Relaxed structures from a DFT study of a Si dangling bond (backed by two Si and one O) near the interface of HfO2/SiO2 on Si(001)

They can include metastable forms and reference structures, such as a clean host or a free molecule. Learned potentials proposed many of the starting structures, and made any amorphous part.

A reaction's end (ClH5Hf33O131Si122), relaxed in HSE06:
292
Lattice="10.8885 0 0 0 10.8885 0 1.0762 -0.3654 37.9438" pbc="T T T"
O 2.858 2.722 0.159
O 8.322 8.111 0.211
Si 4.035 3.845 0.285
Si 9.465 9.263 0.258
Si 1.599 1.724 0.421
Si 2.008 7.052 0.369
Si 4.106 9.39 0.418
Si 7.202 6.972 0.493
Si 7.511 1.795 0.575
Si 9.177 3.57 0.615
Si 0.245 8.146 1.535
Si 2.831 0.05 1.616
Si 8.488 0.014 1.708
Si 5.675 2.779 1.653
Si 3.031 5.461 1.708
Si 5.635 8.194 1.737
Si 0.104 2.759 1.849
Si 8.307 5.384 1.793
Si 4.273 1.378 2.971
Si 9.787 6.794 2.984
Si 1.53 9.529 2.991
Si 7.037 9.571 3.036
Si 1.563 4.158 3.056
Si 4.344 6.801 3.117
Si 9.786 1.291 3.184
Si 6.927 4.104 3.152
Si 5.632 0.026 4.369
Si 2.929 2.74 4.362
Si 8.352 2.705 4.423
Si 0.215 5.489 4.421
Si 2.914 8.188 4.37
Si 8.406 8.165 4.353
Si 5.645 5.467 4.524
Si 0.259 10.835 4.483
Si 4.286 9.543 5.744
Si 1.608 1.374 5.771
Si 6.982 1.363 5.762
Si 4.25 4.082 5.786
Si 9.736 4.093 5.753
Si 1.567 6.845 5.761
Si 7.06 6.838 5.788
Si 9.734 9.497 5.779
Si 2.954 0.02 7.137
Si 8.36 -0.002 7.091
Si 0.215 2.732 7.109
Si 5.638 2.73 7.115
Si 2.907 5.474 7.111
Si 8.396 5.451 7.14
Si 0.206 8.158 7.14
Si 5.662 8.194 7.116
Si 9.715 1.366 8.445
Si 4.318 1.38 8.501
Si 1.562 4.118 8.469
Si 7.001 4.084 8.469
Si 4.29 6.813 8.463
Si 9.745 6.81 8.514
Si 1.571 9.528 8.469
Si 7.024 9.551 8.482
Si 5.692 0.027 9.85
Si 11.055 -0.018 9.787
Si 8.347 2.708 9.822
Si 2.96 2.789 9.808
Si 5.645 5.448 9.821
Si 2.952 8.186 9.83
Si 8.366 8.181 9.85
Si 11.099 5.447 9.86
Si 1.565 1.375 11.027
Si 4.325 4.112 11.24
Si 9.682 4.085 11.162
Si 1.586 6.829 11.189
Si 6.976 6.819 11.181
Si 4.351 9.538 11.18
Si 9.704 9.552 11.227
Si 7.028 1.365 11.263
Si 2.959 0.092 12.375
Si 11.065 2.647 12.379
Si 8.32 5.46 12.525
Si 11.101 8.189 12.532
Si 5.683 2.738 12.632
Si 2.973 5.52 12.566
Si 5.682 8.18 12.607
Si 8.332 -0.032 12.669
Si 1.537 4.032 13.644
Si 1.654 9.613 13.718
Si 4.279 1.32 13.897
Si 9.794 1.338 13.889
Si 9.697 6.837 13.853
Si 7.022 4.128 14.008
Si 4.255 6.916 14.023
Si 7.006 9.482 14.126
Si 10.943 5.228 14.946
Si 2.625 2.533 15.026
Si 0.56 0.205 15.136
Si 8.768 2.998 15.153
Si 3.273 8.777 15.171
Si 5.09 10.4 15.191
Si 5.858 5.772 15.293
Si 8.246 7.848 15.437
O 1.571 1.41 15.564
O 9.88 4.137 15.606
O 7.061 6.777 15.745
O 0.938 6.126 15.994
O 3.027 3.353 16.375
O 8.263 2.201 16.489
H 5.36 -0.06 16.594
O 11.218 10.311 16.569
O 5.128 5.408 16.706
H 1.449 5.67 16.666
O 2.498 8.702 16.652
O 8.938 8.093 16.915
Si 1.289 9.389 17.501
O 6.529 3.548 17.804
Si 2.611 3.38 17.935
Si 7.92 2.736 17.976
O 1.123 4.071 18.076
Si 5.359 4.62 18.089
O 10.05 5.952 18.052
Si 9.8 7.542 18.185
O 11.23 8.305 18.223
O 2.642 1.892 18.529
O 9.274 3.504 18.463
O 3.879 4.158 18.601
Si 10.529 4.532 18.67
O 2.062 10.232 18.686
O 7.512 1.558 18.97
Cl 4.502 8.209 18.967
H 3.599 9.166 18.993
O 5.985 5.514 19.279
Si 2.083 0.762 19.521
O 9.016 7.811 19.606
O 0.57 1.228 19.871
O 6.686 10.162 19.99
O 10.742 4.718 20.242
Si 7.551 0.612 20.269
O 9.135 0.289 20.474
Si 6.37 5.173 20.817
O 2.958 0.596 20.852
Si 10.411 1.043 21.068
O 7.813 4.528 21.108
Si 9.158 8.011 21.213
Hf 5.934 8.813 21.204
O 5.255 4.153 21.435
O 6.324 6.652 21.496
O 7.079 1.292 21.644
O 3.254 5.781 21.693
O 10.312 8.959 21.657
Hf 9.705 4.48 21.847
O 10.064 2.429 21.904
O 9.28 6.587 22.038
O 7.785 8.556 21.986
O 4.161 8.253 22.053
O 2.827 3.162 22.17
Si 3.873 4.373 22.208
O 1.56 7.728 22.153
O 11.076 0.294 22.338
Si 3.002 7.188 22.43
O 5.396 10.289 22.541
Hf 3.128 1.041 22.795
Hf 0.685 9.246 23.147
O 11.274 4.835 23.161
Hf 7.545 6.65 23.313
O 2.572 9.982 23.296
Hf 6.561 0.863 23.508
O 4.874 1.955 23.57
O 1.585 1.838 23.745
O 6.462 5.014 23.834
O 3.833 4.593 23.863
O 8.847 4.875 23.937
Hf 10.435 1.555 23.962
O 8.409 1.995 24.009
O 3.314 7.181 24.095
O 5.872 7.594 24.098
Hf 4.457 9.187 24.103
Hf 1.831 3.846 24.195
Hf 10.407 6.043 24.743
O 11.449 7.832 24.67
O 10.629 10.618 24.735
O 8.707 7.439 24.779
O 6.219 10.159 24.869
Hf 7.495 3.613 25.02
Hf 5.033 5.912 25.015
O 3.705 0.354 25.062
O 10.99 3.076 25.268
O 6.562 1.682 25.515
O 1.354 5.488 25.483
Hf 4.525 2.199 25.708
O 2.703 3.02 25.909
O 5.58 4.009 25.944
Hf 2.149 7.321 26.021
O 3.695 8.788 26.013
O 6.689 6.266 26.353
O 3.745 6.027 26.531
O 8.6 9.767 26.517
O 9.759 5.997 26.613
Hf 6.818 -0.239 26.736
Hf 8.286 7.582 26.783
Hf 10.518 10.43 26.793
O 1.446 0.778 26.856
O 7.976 3.753 26.918
O 1.27 9.125 26.877
Hf 3.013 10.476 26.902
O 9.921 1.458 27.045
Hf 0.93 2.716 27.171
O 4.683 0.904 27.346
O 6.489 8.836 27.56
Hf 6.503 4.918 27.915
O 9.966 7.934 28.021
O 1.94 6.91 28.084
O 7.249 1.138 28.174
O 10.373 3.915 28.209
O 2.228 3.793 28.334
Hf 8.862 2.495 28.381
O 4.898 3.684 28.484
Hf 3.372 5.474 28.509
O 8.015 6.175 28.564
Hf 9.945 5.86 28.752
O 5.211 6.403 28.862
O 2.767 9.724 28.869
O 10.611 10.33 28.872
Hf 0.825 8.513 28.976
Hf 5.585 1.874 29.205
O 0.914 1.869 29.364
O 7.29 3.459 29.416
Hf 5.76 8.345 29.392
O 5.393 10.496 29.659
O 3.718 1.511 29.904
O 11.054 6.94 30.116
Hf 2.348 2.973 30.212
O 9.258 1.866 30.271
O 2.887 5.106 30.391
O 7.371 8.232 30.377
Hf 3.592 10.371 30.524
Hf 10.883 0.486 30.585
O 9.537 4.642 30.77
O 4.406 8.49 30.899
O 0.905 9.36 30.883
O 5.849 2.485 31.25
Hf 7.921 3.237 31.403
O 1.936 0.848 31.611
O 1.059 3.684 31.677
Si 7.711 8.411 31.943
Si 10.58 4.493 31.982
O 3.507 3.386 32.071
O 7.067 4.917 32.095
Hf 11.159 7.862 32.138
O 9.169 7.848 32.195
O 9.877 0.093 32.281
O 2.398 7.211 32.262
O 7.463 9.952 32.337
Si 4.824 2.591 32.517
Hf 2.514 5.186 32.467
O 7.817 1.707 32.642
O 11.24 5.812 32.62
O 3.202 9.838 32.703
O 6.508 7.587 32.756
Si 8.412 0.247 32.935
O 4.241 1.115 32.887
Si 2.733 0.471 32.999
O 4.732 5.954 32.956
Hf 4.056 7.955 32.959
O 9.778 3.59 33.099
Si 6.379 5.94 33.101
O 5.426 3.297 33.857
O 11.182 8.708 33.932
O 1.914 0.778 34.319
O 2.438 5.213 34.428
O 7.189 5.842 34.514
O 8.268 0.068 34.558
Si 9.988 3.433 34.755
O 3.419 7.628 34.819
O 11.51 2.877 35.104
O 3.484 2.518 35.346
O 8.796 2.502 35.276
O 9.627 4.903 35.309
O 9.262 7.454 35.254
Si 5.108 2.779 35.383
Si 2.448 6.467 35.442
Si 10.753 8.134 35.366
O 6.202 1.562 35.527
Si 1.954 1.942 35.457
Si 8.481 6.056 35.484
Si 7.814 1.239 35.57
O 11.832 6.992 35.739
O 5.432 3.783 36.627
O 10.797 9.215 36.608
O 1.87 1.246 36.917
O 2.874 5.902 36.907
O 7.855 6.001 36.98
O 8.148 0.786 37.073
H 10.731 3.625 37.227
H 5.828 9.597 37.152
O 4.096 7.896 37.895

A reaction's end (ClH3Hf33O130Si122), relaxed in HSE06:
289
Lattice="10.8885 0 0 0 10.8885 0 1.0762 -0.3654 37.9438" pbc="T T T"
O 2.862 2.711 0.161
O 8.326 8.101 0.217
Si 4.037 3.837 0.292
Si 9.467 9.255 0.267
Si 1.601 1.716 0.422
Si 2.009 7.043 0.372
Si 4.109 9.379 0.424
Si 7.205 6.964 0.5
Si 7.512 1.787 0.577
Si 9.179 3.561 0.62
Si 0.248 8.135 1.542
Si 2.831 0.04 1.619
Si 8.487 0.005 1.712
Si 5.676 2.769 1.659
Si 3.03 5.451 1.713
Si 5.637 8.184 1.744
Si 8.308 5.373 1.799
Si 0.106 2.748 1.853
Si 4.275 1.365 2.976
Si 9.789 6.781 2.99
Si 1.533 9.518 2.997
Si 7.039 9.56 3.043
Si 1.565 4.145 3.062
Si 4.346 6.788 3.123
Si 9.787 1.278 3.189
Si 6.929 4.092 3.158
Si 5.633 0.013 4.375
Si 2.931 2.727 4.367
Si 8.353 2.692 4.43
Si 0.217 5.474 4.427
Si 2.917 8.175 4.377
Si 8.408 8.152 4.359
Si 5.646 5.454 4.53
Si 0.26 10.821 4.488
Si 6.984 1.349 5.769
Si 1.611 1.359 5.777
Si 4.252 4.067 5.792
Si 9.738 4.077 5.761
Si 1.57 6.828 5.766
Si 7.062 6.824 5.794
Si 4.29 9.529 5.751
Si 9.737 9.482 5.785
Si 2.957 0.004 7.144
Si 8.363 -0.018 7.097
Si 0.218 2.714 7.116
Si 5.639 2.714 7.122
Si 8.398 5.435 7.147
Si 2.91 5.457 7.119
Si 0.208 8.139 7.144
Si 5.666 8.179 7.123
Si 9.719 1.345 8.454
Si 4.319 1.365 8.509
Si 1.565 4.099 8.476
Si 7.003 4.067 8.475
Si 4.294 6.796 8.47
Si 9.748 6.792 8.522
Si 1.576 9.505 8.472
Si 7.03 9.535 8.49
Si 11.059 -0.048 9.791
Si 8.348 2.689 9.827
Si 2.96 2.771 9.82
Si 5.648 5.431 9.828
Si 2.956 8.167 9.839
Si 5.695 0.011 9.856
Si 11.103 5.427 9.867
Si 8.371 8.164 9.859
Si 1.569 1.341 11.03
Si 4.327 4.099 11.25
Si 9.685 4.064 11.167
Si 1.592 6.805 11.197
Si 6.979 6.803 11.188
Si 4.357 9.52 11.187
Si 9.715 9.526 11.243
Si 7.03 1.346 11.27
Si 2.966 0.068 12.387
Si 11.057 2.604 12.374
Si 8.323 5.443 12.529
Si 5.684 2.723 12.637
Si 2.981 5.511 12.584
Si 5.684 8.162 12.615
Si 11.117 8.162 12.552
Si 8.337 -0.051 12.674
Si 1.552 3.976 13.617
Si 1.67 9.59 13.739
Si 4.284 1.306 13.904
Si 9.787 1.315 13.909
Si 9.699 6.814 13.87
Si 7.019 4.12 14.01
Si 4.252 6.923 14.048
Si 7.017 9.463 14.127
Si 10.931 5.144 14.886
Si 2.624 2.499 15.048
Si 0.555 0.171 15.146
Si 8.746 2.978 15.167
Si 3.299 8.803 15.219
Si 5.12 10.404 15.202
Si 5.854 5.765 15.299
Si 8.249 7.834 15.452
O 1.566 1.376 15.571
O 9.887 4.099 15.623
O 7.066 6.76 15.751
Cl 1.391 6.169 16.088
O 3.028 3.308 16.393
O 8.199 2.219 16.503
H 5.406 -0.047 16.598
O 11.201 10.26 16.558
O 5.126 5.4 16.707
O 2.565 8.79 16.716
O 8.933 8.085 16.93
Si 1.296 9.403 17.544
Si 2.576 3.38 17.945
O 6.464 3.54 17.882
Si 7.859 2.729 18
O 10.036 5.925 18.01
O 1.049 3.947 18.105
Si 5.308 4.643 18.112
Si 9.81 7.519 18.187
O 11.239 8.274 18.215
O 9.208 3.5 18.494
O 2.681 1.904 18.568
O 3.815 4.216 18.606
Si 10.496 4.503 18.658
O 1.926 10.29 18.735
O 7.461 1.511 18.957
O 5.937 5.56 19.289
Si 2.058 0.795 19.543
O 9.029 7.777 19.617
O 0.565 1.329 19.916
O 6.666 10.095 19.977
O 10.706 4.745 20.229
Si 7.532 0.565 20.251
O 9.129 0.288 20.444
Si 6.366 5.202 20.811
O 2.929 0.624 20.885
Si 10.384 1.063 21.068
O 7.806 4.553 21.104
Si 9.193 8.008 21.216
Hf 5.987 8.82 21.298
O 5.258 4.183 21.447
O 6.357 6.679 21.499
O 7.07 1.227 21.641
O 10.345 8.969 21.622
O 3.237 5.79 21.68
Hf 9.7 4.487 21.837
O 10.017 2.438 21.919
O 4.142 8.259 21.891
O 7.842 8.573 22.031
O 9.306 6.596 22.065
O 2.833 3.181 22.193
Si 3.871 4.4 22.209
O 1.547 7.735 22.159
O 11.033 0.304 22.345
Si 3.006 7.219 22.381
O 5.411 10.282 22.582
Hf 3.124 1.067 22.797
Hf 0.688 9.263 23.137
O 11.265 4.834 23.16
Hf 7.567 6.658 23.322
O 2.585 9.987 23.293
Hf 6.569 0.874 23.53
O 4.884 1.966 23.582
O 1.569 1.848 23.736
O 6.459 5.036 23.833
O 3.828 4.634 23.862
Hf 10.424 1.57 23.963
O 8.393 2.01 24.014
O 8.843 4.892 23.951
O 5.872 7.633 24.048
O 3.339 7.241 24.053
Hf 4.436 9.22 24.129
Hf 1.831 3.858 24.188
Hf 10.413 6.06 24.737
O 11.45 7.855 24.668
O 10.628 10.636 24.742
O 8.713 7.461 24.785
O 6.21 10.181 24.899
Hf 7.488 3.635 25.023
Hf 5.034 5.947 24.998
O 3.702 0.362 25.073
O 10.991 3.093 25.27
O 6.563 1.702 25.537
O 1.364 5.512 25.466
Hf 4.528 2.215 25.718
O 2.703 3.032 25.901
O 5.575 4.034 25.94
Hf 2.147 7.342 26.016
O 3.701 8.801 26.03
O 6.687 6.293 26.339
O 3.745 6.052 26.515
O 8.6 9.788 26.526
O 9.773 6.019 26.612
Hf 6.817 -0.223 26.76
Hf 8.291 7.602 26.787
Hf 10.518 10.448 26.796
O 1.448 0.795 26.864
O 7.975 3.776 26.919
O 1.273 9.143 26.879
Hf 3.011 10.494 26.917
O 9.92 1.477 27.05
Hf 0.927 2.732 27.168
O 4.683 0.919 27.355
O 6.497 8.845 27.569
Hf 6.501 4.939 27.906
O 9.966 7.954 28.026
O 1.934 6.923 28.073
O 7.252 1.159 28.189
O 10.376 3.934 28.21
O 2.231 3.807 28.327
Hf 8.863 2.518 28.387
O 4.9 3.698 28.475
Hf 3.368 5.49 28.498
O 8.015 6.194 28.554
Hf 9.947 5.878 28.751
O 5.208 6.417 28.853
O 2.765 9.737 28.879
O 10.614 10.347 28.875
Hf 0.824 8.53 28.981
Hf 5.587 1.898 29.21
O 0.915 1.887 29.366
O 7.289 3.484 29.418
Hf 5.761 8.354 29.398
O 5.396 10.504 29.657
O 3.721 1.526 29.906
O 11.057 6.954 30.116
Hf 2.35 2.99 30.209
O 9.26 1.886 30.273
O 2.889 5.123 30.382
O 7.37 8.232 30.384
Hf 3.6 10.385 30.53
Hf 10.886 0.503 30.588
O 9.537 4.659 30.771
O 4.409 8.502 30.904
O 0.899 9.373 30.888
O 5.85 2.504 31.252
Hf 7.922 3.254 31.406
O 1.936 0.861 31.611
O 1.061 3.701 31.672
Si 7.711 8.422 31.948
Si 10.581 4.507 31.982
O 3.509 3.403 32.067
O 7.069 4.933 32.099
Hf 11.159 7.877 32.144
O 9.17 7.861 32.201
O 9.877 0.109 32.281
O 2.399 7.227 32.264
O 7.463 9.966 32.331
Si 4.823 2.607 32.519
Hf 2.516 5.202 32.464
O 7.816 1.721 32.641
O 11.241 5.826 32.621
O 3.204 9.852 32.705
O 6.51 7.602 32.768
Si 8.41 0.261 32.933
O 4.24 1.13 32.884
Si 2.733 0.484 32.999
O 4.733 5.968 32.957
Hf 4.056 7.968 32.967
O 9.782 3.601 33.098
Si 6.38 5.954 33.107
O 5.424 3.309 33.86
O 11.182 8.717 33.94
O 1.914 0.788 34.32
O 2.44 5.221 34.424
O 7.187 5.85 34.52
O 8.266 0.076 34.555
Si 9.989 3.441 34.755
O 3.418 7.634 34.824
O 11.512 2.885 35.106
O 3.485 2.524 35.348
O 8.798 2.507 35.275
O 9.628 4.909 35.31
O 9.261 7.459 35.26
Si 5.109 2.786 35.386
Si 2.448 6.469 35.444
Si 10.753 8.137 35.372
O 6.204 1.569 35.524
Si 1.954 1.949 35.46
Si 8.481 6.061 35.489
Si 7.815 1.245 35.57
O 11.831 6.993 35.738
O 5.433 3.784 36.634
O 10.799 9.213 36.618
O 1.87 1.248 36.917
O 2.872 5.899 36.906
O 7.856 5.999 36.985
O 8.149 0.788 37.072
H 10.732 3.615 37.232
H 5.832 9.586 37.158
O 4.1 7.884 37.899
